Relaxed point defects in Pr2MgPdO6 (P21/c)

Each is one defect in a periodic cell, named by the atoms that it adds and removes. Nearby atoms may have rearranged, and its site needn't be the most stable one. Unless it was free, the lattice is the bulk crystal's, which may come from another functional.

O in place of one Pd atom (Mg8O49Pd7Pr16, charge -4), loosely relaxed in r2SCAN:
80
Lattice="-11.0312 0 0.0074 -5.4951 5.641 7.8486 5.4951 5.641 -7.8486" pbc="T T T"
Mg -0.011 5.628 -7.798
O -5.773 5.703 -6.045
Pr 2.999 5.483 -5.914
O -0.629 5.756 -5.862
Pr -3.065 5.308 -5.661
O 1.574 6.828 -4.409
O -4.27 3.842 -4.176
O 0.712 3.793 -4.177
O -3.741 6.925 -4.189
Pd -0.026 5.648 -3.935
O -6.671 4.462 -3.793
O -8.17 4.554 -3.757
O -0.959 7.404 -3.635
O -6.696 7.466 -3.611
O -1.675 4.579 -3.498
Pr -7.919 6.073 -2.073
Pr -5.492 3.297 -2.047
O 0.611 5.59 -2.003
Pr -2.932 5.978 -2.034
Pr -5.553 8.693 -2.042
O -8.81 2.591 -1.925
O -3.2 2.706 -1.92
Pr -0.089 3.211 -1.927
O -8.728 8.394 -1.936
O -3.196 8.401 -1.929
Pr -0.034 8.705 -1.927
O -5.126 5.606 -1.797
O -1.169 1.616 -0.427
O -6.598 1.729 -0.391
O -7.178 4.491 -0.403
O -1.647 4.502 -0.374
O -1.18 7.285 -0.397
O -7.062 10.045 -0.412
O -1.577 10.082 -0.393
O -6.606 7.358 -0.318
Pd -8.254 2.838 -0.006
Pd -2.714 2.82 0.002
Mg -10.994 5.7 -0.031
Pd -8.234 8.479 0.015
Pd -2.726 8.486 0.009
Mg -5.508 5.625 0.088
O -9.285 1.177 0.387
O -3.832 1.173 0.355
O -9.91 3.943 0.407
O -4.296 3.996 0.42
O -9.393 6.891 0.389
O -3.848 6.859 0.405
O -9.833 9.61 0.361
O -4.283 9.685 0.389
Pr -5.423 2.475 1.936
O -2.185 2.902 1.922
O -7.729 3.064 1.918
Pr -2.719 5.332 1.919
Pr -8.407 5.37 1.93
Pr -5.43 8.189 1.878
O -2.283 8.627 1.947
O -6.059 5.789 2.004
O -11.425 5.897 1.982
O -7.754 8.552 1.956
Pr -10.961 8.356 2.102
Pr -10.861 2.303 2.17
O -3.914 6.756 3.448
O -4.355 4.032 3.468
O -9.871 4.04 3.603
O -9.329 6.719 3.663
Mg -8.142 2.861 3.911
Mg -2.76 2.885 3.894
Pd -5.484 5.629 3.916
Pd -11.007 5.674 3.93
Mg -2.881 8.334 3.897
Mg -8.18 8.405 3.943
O -12.676 4.603 4.196
O -12.138 7.308 4.298
O -7.051 4.48 4.358
O -6.622 7.216 4.385
O -4.896 5.453 5.827
O -10.585 5.482 5.879
Pr -13.589 5.942 5.942
Pr -8.217 5.913 5.902
Mg -16.432 5.679 7.753

O in place of one Pd atom (Mg8O49Pd7Pr16, charge -1, atomic moments summing to 0.9 μB), loosely relaxed in r2SCAN:
80
Lattice="-11.0312 0 0.0074 -5.4951 5.641 7.8486 5.4951 5.641 -7.8486" pbc="T T T"
Mg -0.043 5.626 -7.801
O -6.003 5.656 -5.96
Pr 2.78 5.394 -5.926
O -0.532 5.754 -5.84
Pr -2.986 5.331 -5.74
O -4.299 3.813 -4.277
O 1.195 4.038 -4.29
O 1.628 6.797 -4.282
O -3.77 6.838 -4.184
Pd 0.033 5.64 -3.921
O -1.055 7.29 -3.557
O -1.56 4.467 -3.545
O -6.732 7.478 -3.51
O -6.945 4.514 -3.373
O -5.746 5.36 -3.411
Pr -2.721 5.973 -2.072
O -5.175 5.413 -2.047
O 0.511 5.533 -1.967
Pr -8.213 6.069 -1.958
Pr -5.586 8.799 -1.997
O -8.775 2.676 -1.944
O -3.184 2.679 -1.945
Pr -5.497 2.944 -1.934
Pr -0.083 3.133 -1.901
O -8.805 8.44 -1.922
O -3.222 8.363 -1.934
Pr -0.102 8.757 -1.94
O -1.197 1.633 -0.399
O -7.227 4.497 -0.36
O -1.67 4.472 -0.389
O -6.655 7.312 -0.39
O -1.199 7.267 -0.4
O -7.115 10.077 -0.394
O -1.635 10.053 -0.399
O -6.676 1.673 -0.333
Pd -8.299 2.831 0.015
Pd -2.749 2.821 -0.006
Mg -0.01 5.636 0.01
Pd -2.769 8.45 -0.01
Pd -8.256 8.486 0.005
Mg -5.594 5.614 0.06
O -4.387 3.981 0.306
O -3.918 6.808 0.302
O -9.397 6.856 0.343
O -9.371 1.173 0.387
O -3.888 1.193 0.356
O -9.937 3.925 0.426
O -9.846 9.629 0.366
O -4.334 9.648 0.352
O -2.273 2.94 1.932
O -7.761 3 1.931
Pr -8.399 5.331 1.944
Pr -2.787 5.344 1.912
Pr -5.41 8.202 1.945
O -7.737 8.558 1.933
Pr -5.443 2.497 1.958
O -11.486 5.843 1.984
O -6.038 5.798 1.991
Pr -10.968 8.26 1.984
O -2.289 8.592 1.962
Pr -10.949 2.267 2.19
O -4.396 4.026 3.499
O -3.923 6.79 3.499
O -9.92 4.019 3.625
O -9.371 6.742 3.614
Mg -8.217 2.832 3.903
Mg -2.785 2.9 3.922
Pd -5.506 5.643 3.908
Pd -11.031 5.673 3.924
Mg -8.188 8.396 3.915
Mg -2.796 8.381 3.915
O -12.676 4.589 4.249
O -7.091 4.478 4.289
O -12.152 7.312 4.288
O -6.586 7.269 4.319
O -5.023 5.518 5.856
O -10.574 5.613 5.879
Pr -13.718 5.923 5.942
Pr -8.191 5.907 5.875
Mg -5.497 5.651 7.831

O in place of one Pd atom (Mg8O49Pd7Pr16, charge -3, atomic moments summing to 0.9 μB), loosely relaxed in r2SCAN:
80
Lattice="-11.0312 0 0.0074 -5.4951 5.641 7.8486 5.4951 5.641 -7.8486" pbc="T T T"
O -6.035 5.746 -6.045
Pr 2.742 5.361 -5.901
O -0.524 5.754 -5.851
Pr -2.942 5.324 -5.717
O 0.99 3.93 -4.252
O 1.639 6.803 -4.315
O -4.158 3.885 -4.248
O -6.256 4.482 -4.183
O -3.752 6.888 -4.234
Pd 0.027 5.659 -3.911
O -7.583 4.452 -3.605
O -0.982 7.366 -3.625
O -1.581 4.525 -3.518
O -6.709 7.483 -3.54
Pr -2.984 5.909 -2.099
Pr -5.521 3.283 -2.033
O 0.61 5.574 -1.983
Pr -8.021 6.136 -1.99
Pr -5.556 8.724 -2.016
O -8.83 2.608 -1.918
O -3.229 2.721 -1.922
Pr -0.088 3.204 -1.92
O -3.207 8.334 -1.941
O -8.77 8.478 -1.917
Pr -0.081 8.719 -1.929
O -5.196 5.548 -1.826
O -1.178 1.641 -0.445
O -6.63 1.731 -0.384
O -7.215 4.477 -0.384
O -1.668 4.504 -0.393
O -1.174 7.284 -0.368
O -7.104 10.097 -0.361
O -1.618 10.06 -0.419
O -6.644 7.366 -0.332
Mg -5.519 0.014 0.023
Pd -8.29 2.829 0.011
Pd -2.728 2.833 0.005
Mg 0.013 5.684 -0.024
Pd -8.251 8.506 0.026
Pd -2.747 8.451 -0.005
Mg -5.532 5.62 0.075
O -9.368 6.87 0.344
O -9.347 1.162 0.416
O -3.851 1.185 0.368
O -9.936 3.935 0.431
O -4.321 3.993 0.412
O -3.889 6.847 0.389
O -9.852 9.643 0.403
O -4.313 9.662 0.365
O -7.732 3.038 1.922
O -2.221 2.961 1.931
Pr -8.414 5.351 1.937
Pr -2.732 5.361 1.918
Pr -5.412 8.18 1.919
O -7.717 8.538 1.944
O -2.306 8.569 1.947
Pr -5.422 2.498 1.952
O -6.056 5.784 2.001
O -11.429 5.879 1.989
Pr -10.938 8.3 2.067
Pr -10.919 2.304 2.208
O -4.377 4.026 3.493
O -3.923 6.76 3.486
O -9.895 4.038 3.621
O -9.337 6.735 3.647
Mg -8.17 2.838 3.909
Mg -2.754 2.91 3.914
Pd -5.498 5.627 3.919
Pd -11.013 5.687 3.938
Mg -2.876 8.349 3.917
Mg -8.157 8.391 3.927
O -12.678 4.625 4.217
O -7.084 4.483 4.333
O -12.133 7.342 4.296
O -6.586 7.255 4.356
O -4.959 5.474 5.845
O -10.573 5.509 5.883
Pr -13.652 5.932 5.944
Pr -8.214 5.93 5.891
Mg -5.464 5.664 7.777

Pr in place of one O atom (Mg8O47Pd8Pr17, charge +1), loosely relaxed in r2SCAN:
80
Lattice="-11.0312 0 0.0074 -5.4951 5.641 7.8486 5.4951 5.641 -7.8486" pbc="T T T"
Pr 2.352 5.505 -5.92
O -0.322 5.822 -5.875
O -6.214 6.133 -5.843
Pr -2.639 5.367 -5.689
O -4.624 4.064 -4.607
O -3.999 6.902 -4.391
O 1.098 4.021 -4.322
O 1.526 6.892 -4.214
Mg -8.212 2.876 -3.959
Pd 0.006 5.674 -3.901
Pd -5.592 5.752 -3.935
Mg 2.69 8.456 -3.887
O -1.64 4.506 -3.618
O -7.198 4.601 -3.489
O -1.113 7.256 -3.49
O -6.659 7.338 -3.417
Pr -0.068 3.118 -2.202
O -3.341 2.715 -2.054
O -4.902 5.65 -2.085
O -8.806 2.412 -1.959
Pr -5.686 3.294 -1.973
O 0.444 5.486 -1.97
Pr -2.569 5.998 -1.909
O -3.02 8.442 -1.92
O -8.755 8.58 -1.945
Pr -5.35 8.664 -1.89
Pr -0.066 8.833 -1.878
Pr -8.228 6.102 -1.789
O -1.335 1.634 -0.699
O -1.674 4.435 -0.44
O -7.032 4.756 -0.406
O -6.561 7.527 -0.291
O -6.394 2.083 -0.212
O -1.074 7.32 -0.239
O -1.592 10.195 -0.232
O -7.768 11.138 -0.154
Mg -5.727 0.252 -0.082
Pr -10.37 0.739 -0.056
Pd -2.813 2.837 -0.138
Mg -5.437 5.785 -0.122
Pd -8.289 2.683 0.023
Mg -10.963 5.191 0.013
Pd -2.662 8.539 0.047
Pd -8.242 8.649 0.008
O -3.922 1.229 0.225
O -10.246 3.243 0.248
O -4.298 4.101 0.254
O -3.818 6.916 0.256
O -4.362 9.675 0.329
O -9.398 6.228 0.393
O -10.052 9.622 0.427
Mg -11.592 9.966 1.546
Pr -2.858 5.379 1.803
Pr -10.542 7.6 1.816
Pr -5.367 2.678 1.887
O -2.488 2.921 1.879
Pr -8.016 5.204 1.891
O -5.762 5.738 1.899
Pr -5.495 8.191 1.899
O -7.741 2.884 1.979
O -11.465 5.405 1.988
O -7.851 8.606 1.977
O -2.036 8.77 1.952
Pr -11.205 2.884 2.381
O -3.849 6.897 3.407
O -4.195 4.186 3.535
O -9.291 6.679 3.579
O -9.702 4.043 3.73
Pd -5.414 5.704 3.839
Mg -8.155 2.808 3.909
Pd -10.925 5.571 3.943
Mg -8.311 8.453 3.9
O -6.622 7.285 4.116
O -12.378 4.246 4.175
O -12.077 7.212 4.189
O -6.937 4.472 4.258
Pr -13.606 5.752 5.467
O -4.981 5.569 5.746
Pr -8.232 5.878 5.834
O -10.654 5.456 5.901

Pr in place of one O atom (Mg8O47Pd8Pr17, charge +3), loosely relaxed in r2SCAN:
80
Lattice="-11.0312 0 0.0074 -5.4951 5.641 7.8486 5.4951 5.641 -7.8486" pbc="T T T"
O -0.331 5.827 -5.857
O -6.144 6.049 -5.891
Pr 2.4 5.569 -5.822
Pr -2.657 5.394 -5.693
O -4.482 4.065 -4.382
O -4.014 6.882 -4.357
O 1.12 4.069 -4.264
O 1.498 6.95 -4.187
Mg -8.239 2.858 -3.97
Mg -2.742 2.838 -3.898
Pd -5.588 5.721 -3.942
Pd -0.007 5.717 -3.896
O -1.644 4.558 -3.64
O -7.177 4.538 -3.487
O -1.178 7.249 -3.524
O -6.694 7.321 -3.506
Pr -0.101 3.296 -2.111
O -3.319 2.78 -2.018
O 0.478 5.633 -1.961
O -5.055 5.694 -2.035
Pr -0.057 8.727 -1.99
O -8.936 2.34 -1.931
Pr -5.665 3.252 -1.924
Pr -8.162 6.047 -1.884
Pr -2.717 5.972 -1.936
O -3.129 8.361 -1.93
O -8.716 8.492 -1.895
Pr -5.444 8.66 -1.909
O -1.328 1.712 -0.614
O -6.638 1.629 -0.466
O -1.571 10.136 -0.478
O -1.673 4.512 -0.408
O -7.11 4.648 -0.353
O -6.66 7.487 -0.277
Pr -10.455 0.769 -0.198
O -1.075 7.359 -0.235
O -7.3 10.249 -0.196
Pd -2.827 2.885 -0.104
Mg -5.52 0.039 -0.032
Pd -8.335 2.575 -0.005
Mg -11.01 5.574 -0.015
Mg -5.513 5.754 -0.038
Pd -2.695 8.529 0.009
Pd -8.294 8.551 0.06
O -3.938 1.279 0.274
O -10.105 3.554 0.279
O -4.371 4.082 0.256
O -3.869 6.932 0.318
O -9.312 6.753 0.37
O -4.321 9.685 0.367
O -9.919 9.727 0.516
Mg -11.699 9.979 1.185
Pr -8.152 5.172 1.847
Pr -2.828 5.378 1.838
Pr -5.42 2.652 1.879
O -7.765 2.789 1.933
O -2.465 2.925 1.887
O -5.919 5.806 1.941
O -2.033 8.84 1.922
O -11.37 5.508 1.972
Pr -5.465 8.209 1.959
O -7.852 8.613 1.995
Pr -10.628 7.783 2.1
Pr -11.194 2.878 2.276
O -4.284 4.119 3.431
O -3.817 6.867 3.397
O -9.252 6.681 3.601
O -9.734 4.022 3.67
Pd -5.403 5.688 3.846
Mg -8.196 2.803 3.9
Pd -10.894 5.57 3.93
Mg -2.802 2.875 3.957
O -12.424 4.325 4.127
O -6.969 4.476 4.212
O -12.026 7.252 4.193
O -6.554 7.321 4.25
O -4.8 5.396 5.706
Pr -13.403 5.839 5.651
Pr -8.196 5.92 5.782
O -10.577 5.424 5.868

Pr in place of one O atom (Mg8O47Pd8Pr17, charge +5), loosely relaxed in r2SCAN:
80
Lattice="-11.0312 0 0.0074 -5.4951 5.641 7.8486 5.4951 5.641 -7.8486" pbc="T T T"
O -0.328 5.844 -5.863
O -6.158 6.052 -5.886
Pr 2.381 5.555 -5.845
Pr -2.646 5.299 -5.658
O -4.497 4.03 -4.368
O -4.011 6.883 -4.447
O 1.112 4.054 -4.256
O 1.529 6.91 -4.148
Mg -8.23 2.871 -3.982
Pd -5.587 5.72 -3.953
Pd -0.011 5.71 -3.902
O -1.644 4.541 -3.645
O -1.172 7.261 -3.566
O -7.165 4.542 -3.48
O -6.677 7.329 -3.514
Pr -0.143 3.267 -2.136
O -3.218 2.775 -2.016
Pr -5.539 3.198 -2.037
O -5.063 5.648 -2.033
O 0.445 5.607 -1.968
Pr -8.225 6.078 -1.959
Pr -0.09 8.756 -1.99
O -8.886 2.384 -1.877
Pr -2.692 5.968 -1.917
O -3.119 8.347 -1.941
O -8.741 8.506 -1.896
Pr -5.429 8.653 -1.892
O -6.633 1.731 -0.463
O -1.264 1.713 -0.548
O -1.576 10.14 -0.458
O -7.185 4.526 -0.352
O -1.65 4.49 -0.383
O -6.703 7.4 -0.305
O -1.08 7.352 -0.236
O -7.362 10.289 -0.182
Pr -10.417 0.76 -0.143
Pd -8.198 2.877 -0.091
Pd -2.805 2.872 -0.089
Mg -5.555 0.055 -0.026
Mg -10.997 5.56 -0.018
Mg -5.483 5.722 -0.046
Pd -2.701 8.524 0.002
Pd -8.313 8.528 0.056
O -3.93 1.265 0.24
O -4.36 4.06 0.235
O -10.033 3.576 0.259
O -3.869 6.925 0.313
O -4.347 9.675 0.339
O -9.306 6.739 0.366
O -9.931 9.709 0.528
Mg -11.711 9.978 1.209
Pr -2.831 5.377 1.844
Pr -5.383 2.659 1.904
O -2.506 2.913 1.897
O -7.739 2.953 1.864
O -5.864 5.766 1.928
O -2.054 8.833 1.918
Pr -8.135 5.325 2.006
O -11.361 5.491 1.971
Pr -5.436 8.19 1.951
O -7.843 8.532 1.986
Pr -10.684 7.763 2.072
Pr -11.221 2.896 2.289
O -4.281 4.116 3.49
O -3.806 6.854 3.454
O -9.744 4.028 3.7
O -9.306 6.711 3.657
Mg -8.206 2.801 3.871
Pd -10.918 5.568 3.937
Pd -5.404 5.688 3.859
Mg -8.235 8.443 3.935
Mg -2.807 2.87 3.96
O -12.435 4.314 4.106
O -6.989 4.5 4.224
O -12.054 7.243 4.175
O -6.571 7.297 4.21
Pr -13.427 5.801 5.599
O -4.849 5.485 5.737
Pr -8.22 5.914 5.838
O -10.635 5.446 5.878

Pr in place of one O atom (Mg8O47Pd8Pr17, charge -1), loosely relaxed in r2SCAN:
80
Lattice="-11.0312 0 0.0074 -5.4951 5.641 7.8486 5.4951 5.641 -7.8486" pbc="T T T"
Pr -2.841 4.854 -6.33
Pr 2.567 5.373 -5.91
O -6.131 5.737 -5.873
O -0.454 5.866 -5.947
Pd -2.293 7.088 -5.375
O -4.373 4.078 -4.368
O 1.035 4.097 -4.367
O 1.574 6.857 -4.331
O -4.061 7.064 -4.235
Pd -5.52 5.696 -3.96
Pd -0.041 5.727 -3.973
Mg -2.797 2.896 -3.95
Mg 2.618 2.863 -3.914
Mg 2.708 8.494 -3.874
O -7.139 4.397 -3.71
O -1.628 4.528 -3.691
O -6.68 7.314 -3.632
O -1.086 7.38 -3.445
O -9.007 2.755 -2.065
Pr -5.5 3.169 -2.059
Pr -0.217 3.183 -2.11
O -4.883 5.626 -2.087
Pr -2.64 6.057 -2.053
O -3.08 2.828 -1.956
O 0.357 5.57 -2.029
Pr -8.27 5.791 -2.033
O -8.832 8.176 -1.969
O -3.289 8.454 -1.966
Pr -5.708 8.785 -1.909
Pr -0.056 8.854 -1.92
O -6.855 4.489 -0.762
O -6.541 1.73 -0.551
O -7.084 10.247 -0.488
O -1.587 4.516 -0.356
O -6.731 7.232 -0.399
O -1.2 7.393 -0.374
O -1.057 1.805 -0.286
O -1.729 10.207 -0.295
Mg -5.513 0.127 -0.121
Mg -5.477 5.691 -0.142
Pd -2.825 8.546 -0.051
Mg -0.071 0.013 0.014
Pd -2.698 2.914 -0.008
Mg -0.126 5.77 -0.007
Pd -8.466 8.14 -0.016
Pr -8.324 2.978 0.122
O -9.418 5.034 0.241
O -3.814 1.262 0.291
O -4.268 4.096 0.306
O -3.901 6.908 0.265
O -10.099 9.372 0.312
O -4.426 9.679 0.276
O -9.485 0.985 0.415
Pr -5.239 2.671 1.923
Pr -2.862 5.452 1.932
O -5.822 5.84 1.949
O -7.824 8.22 1.928
Pr -5.409 8.178 1.883
O -2.537 8.592 1.924
O -2.377 3.024 1.96
O -11.575 6.015 1.956
Pr -11.127 2.474 2.097
Pr -8.22 5.778 2.089
Pr -11.272 8.401 2.106
O -7.377 3.605 2.166
O -9.893 4.191 3.339
O -3.934 6.848 3.495
O -4.35 4.101 3.631
O -9.558 6.987 3.642
Pd -11.057 5.721 3.879
Mg -8.295 3.247 4.032
Pd -5.488 5.71 3.95
O -12.611 4.482 4.247
O -6.683 7.296 4.226
O -12.232 7.31 4.294
O -7.067 4.649 4.537
O -10.458 5.483 5.761
Pr -13.682 6.024 5.843
O -5.012 5.615 5.892
Pr -8.211 6.061 5.966

Pr in place of one O atom (Mg8O47Pd8Pr17, charge +2, atomic moments summing to 1 μB), loosely relaxed in r2SCAN:
80
Lattice="-11.0312 0 0.0074 -5.4951 5.641 7.8486 5.4951 5.641 -7.8486" pbc="T T T"
Pr 2.384 5.536 -5.874
O -0.313 5.857 -5.857
Pr -2.621 5.383 -5.753
O -6.215 6.152 -5.83
O -4.626 4.081 -4.591
O -3.986 6.88 -4.365
O 1.099 4.051 -4.31
O 1.531 6.918 -4.197
Mg -8.23 2.869 -3.978
Pd 0 5.711 -3.899
Pd -5.592 5.764 -3.924
Mg -2.68 8.443 -3.943
O -1.666 4.556 -3.66
O -7.194 4.589 -3.505
O -1.124 7.281 -3.493
O -6.656 7.365 -3.417
Pr -0.086 3.211 -2.19
O -3.364 2.748 -2.058
O -4.964 5.638 -2.059
O -8.842 2.442 -1.978
Pr -5.691 3.266 -1.961
O 0.459 5.547 -1.97
Pr -2.641 6.022 -1.933
O -8.77 8.482 -1.907
O -3.067 8.456 -1.908
Pr -0.063 8.812 -1.904
Pr -8.2 6.058 -1.848
Pr -5.419 8.714 -1.843
O -1.382 1.691 -0.719
O -1.692 4.48 -0.458
O -6.579 1.761 -0.418
O -7.079 4.654 -0.367
O -6.608 7.468 -0.28
O -1.545 10.206 -0.255
O -1.063 7.327 -0.228
O -7.267 10.438 -0.196
Pr -10.55 0.757 -0.106
Pd -2.84 2.88 -0.14
Mg -5.481 5.762 -0.09
Mg -5.528 0.111 -0.044
Pd -8.342 2.582 -0.016
Mg -11 5.366 -0.014
Pd -8.301 8.559 0.042
Pd -2.65 8.551 0.049
O -3.939 1.284 0.271
O -10.224 3.341 0.25
O -4.36 4.085 0.255
O -3.835 6.939 0.275
O -9.369 6.443 0.378
O -4.315 9.697 0.354
O -9.988 9.707 0.459
Mg -11.57 9.993 1.549
Pr -2.864 5.38 1.831
Pr -5.402 2.661 1.879
O -7.774 2.788 1.933
O -2.474 2.944 1.87
Pr -8.075 5.17 1.858
O -5.843 5.771 1.918
Pr -10.617 7.644 1.924
Pr -5.49 8.196 1.915
O -11.44 5.425 1.98
O -7.86 8.613 1.983
O -2.013 8.792 1.954
Pr -11.204 2.901 2.371
O -3.84 6.894 3.388
O -4.269 4.132 3.463
O -9.268 6.67 3.566
O -9.711 4.038 3.721
Pd -5.398 5.7 3.841
Pd -10.91 5.576 3.936
Mg -8.295 8.472 3.907
Mg -2.814 2.871 3.986
O -12.434 4.33 4.197
O -6.945 4.475 4.233
O -12.04 7.241 4.174
O -6.59 7.309 4.167
O -4.843 5.51 5.723
Pr -13.426 5.881 5.679
Pr -8.206 5.883 5.779
O -10.572 5.489 5.868

Pr in place of one O atom (Mg8O47Pd8Pr17, charge +4, atomic moments summing to 0.9 μB), loosely relaxed in r2SCAN:
80
Lattice="-11.0312 0 0.0074 -5.4951 5.641 7.8486 5.4951 5.641 -7.8486" pbc="T T T"
O -0.328 5.841 -5.861
O -6.149 6.063 -5.891
Pr 2.389 5.559 -5.838
Pr -2.648 5.333 -5.672
O -4.495 4.044 -4.381
O -4.009 6.882 -4.414
O 1.112 4.058 -4.266
O 1.523 6.919 -4.159
Mg -8.237 2.869 -3.973
Pd -5.586 5.723 -3.951
Mg -2.745 2.814 -3.91
Pd -0.008 5.713 -3.9
O -1.647 4.55 -3.647
O -7.169 4.544 -3.487
O -6.682 7.328 -3.505
O -1.17 7.257 -3.541
Pr -0.121 3.279 -2.131
O -3.259 2.779 -2.019
Pr -5.593 3.218 -1.995
O 0.457 5.615 -1.965
O -5.057 5.663 -2.035
Pr -0.077 8.75 -1.985
O -8.909 2.37 -1.908
Pr -2.699 5.97 -1.922
Pr -8.203 6.062 -1.93
O -3.126 8.351 -1.935
O -8.734 8.498 -1.894
Pr -5.438 8.66 -1.893
O -1.289 1.706 -0.583
O -6.624 1.687 -0.463
O -1.581 10.135 -0.464
O -1.663 4.499 -0.392
O -7.158 4.572 -0.361
O -6.688 7.43 -0.294
Pr -10.414 0.798 -0.163
O -1.078 7.354 -0.233
O -7.332 10.269 -0.192
Pd -2.812 2.874 -0.097
Mg -5.541 0.052 -0.03
Pd -8.249 2.751 -0.048
Mg -10.995 5.549 -0.013
Mg -5.504 5.724 -0.047
Pd -2.7 8.524 0.007
Pd -8.306 8.538 0.058
O -3.924 1.262 0.246
O -4.364 4.064 0.241
O -10.077 3.562 0.27
O -3.874 6.924 0.316
O -9.31 6.745 0.369
O -4.34 9.676 0.35
O -9.92 9.728 0.52
Mg -11.698 9.993 1.195
Pr -2.836 5.372 1.84
Pr -5.401 2.655 1.891
O -7.743 2.896 1.905
O -2.493 2.915 1.893
Pr -8.144 5.26 1.947
O -5.883 5.771 1.933
O -2.039 8.842 1.919
O -11.37 5.498 1.974
Pr -5.447 8.19 1.951
O -7.842 8.566 1.989
Pr -10.67 7.771 2.077
Pr -11.211 2.895 2.289
O -3.808 6.856 3.429
O -4.286 4.113 3.473
O -9.286 6.699 3.629
O -9.74 4.027 3.693
Mg -8.2 2.8 3.884
Pd -10.909 5.57 3.935
Pd -5.404 5.688 3.858
Mg -2.807 2.871 3.961
O -12.435 4.323 4.117
O -6.983 4.494 4.225
O -12.043 7.248 4.18
O -6.563 7.309 4.221
Pr -13.42 5.826 5.621
O -4.837 5.453 5.734
Pr -8.209 5.919 5.817
O -10.608 5.439 5.873

Pr in place of one Mg atom (Mg7O48Pd8Pr17, charge +1), loosely relaxed in r2SCAN:
80
Lattice="-11.0312 0 0.0074 -5.4951 5.641 7.8486 5.4951 5.641 -7.8486" pbc="T T T"
Pr -5.534 5.64 -7.839
O -0.408 5.743 -5.867
Pr -2.738 5.329 -5.779
Pr 2.529 5.333 -5.845
O -6.188 5.891 -5.691
O -4.427 4.033 -4.296
O 1.105 4.009 -4.251
O -3.969 6.828 -4.297
O 1.561 6.833 -4.245
Mg -8.281 2.82 -3.917
Mg -2.766 2.819 -3.92
Pd -0.011 5.648 -3.919
Pd -5.561 5.671 -3.862
Mg -2.767 8.46 -3.921
O -1.613 4.487 -3.587
O -1.172 7.237 -3.616
O -7.144 4.481 -3.519
O -6.667 7.288 -3.476
Pr -0.055 8.604 -2.06
O -3.275 2.741 -1.971
Pr -5.604 3.156 -1.957
Pr -0.047 3.192 -2.016
O -5.033 5.518 -1.953
O 0.447 5.596 -1.978
Pr -2.728 5.907 -1.954
O -3.269 8.273 -1.951
O -8.743 2.671 -1.92
Pr -8.202 5.949 -1.935
O -8.738 8.338 -1.905
Pr -5.593 8.736 -1.914
O -1.241 1.802 -0.484
O -1.794 10.01 -0.481
O -7.146 4.495 -0.37
O -1.653 4.481 -0.369
O -1.163 7.301 -0.353
O -6.627 1.697 -0.331
O -6.635 7.292 -0.343
O -7.161 10.091 -0.309
Mg -5.513 0 0.004
Pd -8.221 2.866 0.023
Pd -2.799 2.868 -0.037
Mg -11.03 5.64 0.008
Mg -5.514 5.641 0.005
Pd -8.23 8.414 0.046
Pd -2.803 8.415 -0.015
O -3.864 1.188 0.319
O -4.395 9.587 0.34
O -9.867 3.974 0.359
O -4.395 3.99 0.351
O -9.376 6.8 0.38
O -3.885 6.791 0.382
O -9.222 1.262 0.474
O -9.787 9.481 0.497
Pr -5.435 2.545 1.921
O -2.294 2.943 1.915
Pr -2.827 5.334 1.944
O -2.28 8.612 1.927
O -7.758 3.004 1.959
Pr -8.3 5.369 1.963
O -11.475 5.681 1.987
O -5.996 5.766 1.962
Pr -10.977 8.088 2.025
Pr -5.422 8.129 1.965
O -7.753 8.538 1.98
Pr -10.978 2.682 2.072
O -4.362 3.995 3.483
O -3.885 6.803 3.528
O -9.856 4.043 3.626
O -9.415 6.792 3.596
Mg -13.779 2.821 3.934
Pd -11.017 5.631 3.928
Pd -5.467 5.611 3.871
O -12.59 4.448 4.255
O -7.06 4.453 4.301
O -6.602 7.247 4.306
O -12.132 7.272 4.26
O -4.841 5.394 5.701
Pr -8.29 5.952 5.787
O -10.619 5.537 5.876
Pr -13.556 5.946 5.857

Mg in place of one O atom (Mg9O47Pd8Pr16, charge +2), loosely relaxed in r2SCAN:
80
Lattice="-11.0312 0 0.0074 -5.4951 5.641 7.8486 5.4951 5.641 -7.8486" pbc="T T T"
Mg -6.026 4.487 -6.158
O -0.403 5.793 -5.858
Pr -2.779 5.412 -5.85
Pr 2.308 5.458 -5.797
O -4.621 4.014 -4.546
O 1.041 4.005 -4.274
O -3.982 6.851 -4.341
O 1.474 6.901 -4.176
Pd -5.641 5.732 -4.068
Mg -8.25 2.853 -3.953
Mg -2.789 2.828 -3.915
Pd -0.073 5.667 -3.883
Mg -2.755 8.437 -3.889
O -1.69 4.512 -3.571
O -7.24 4.591 -3.624
O -6.685 7.351 -3.576
O -1.187 7.257 -3.514
O -8.739 2.695 -1.958
O -3.299 2.715 -1.979
Pr -5.631 3.239 -1.993
Pr -0.064 3.161 -2.018
O 0.446 5.557 -1.976
Pr -0.052 8.694 -1.955
O -5.055 5.591 -1.86
Pr -8.197 5.969 -1.934
Pr -2.781 5.954 -1.897
O -8.763 8.362 -1.897
Pr -5.535 8.659 -1.929
O -3.151 8.408 -1.849
O -6.667 1.673 -0.394
O -1.144 1.7 -0.401
O -1.652 4.456 -0.376
O -7.146 4.431 -0.342
O -6.72 7.359 -0.29
O -7.214 10.118 -0.281
O -1.073 7.341 -0.217
O -1.569 10.316 -0.09
Pd -8.277 2.803 -0.011
Pd -2.77 2.829 -0.032
Mg 0 5.564 -0.045
Mg -5.492 5.664 0.026
Pd -8.328 8.489 0.051
Pd -2.657 8.551 0.104
O -3.931 1.236 0.319
O -9.85 3.967 0.341
O -9.431 1.192 0.415
O -4.324 4.005 0.375
O -9.338 6.742 0.364
O -3.807 6.928 0.417
O -10.04 9.668 0.448
O -4.329 9.651 0.435
Pr -5.461 2.598 1.93
O -2.308 2.844 1.917
O -7.799 2.895 1.944
Pr -2.828 5.302 1.95
Pr -10.958 2.662 2.003
Pr -8.235 5.249 1.965
O -11.438 5.442 2.005
O -5.956 5.758 1.957
Pr -10.753 7.688 2.026
Pr -5.51 8.168 1.97
O -7.87 8.581 1.982
O -1.99 8.812 1.99
O -4.342 4.044 3.489
O -3.867 6.841 3.49
O -9.324 6.66 3.64
O -9.86 3.949 3.655
Pd -5.459 5.65 3.882
Mg -13.792 2.845 3.952
Pd -10.984 5.537 3.978
O -12.085 7.229 4.239
O -12.598 4.445 4.297
O -7.039 4.468 4.305
O -6.606 7.274 4.286
O -4.892 5.447 5.742
Pr -13.592 5.95 5.839
O -10.559 5.439 5.902
Pr -8.222 5.935 5.896
Mg -5.382 5.861 7.484
Mg -11.045 5.657 7.826
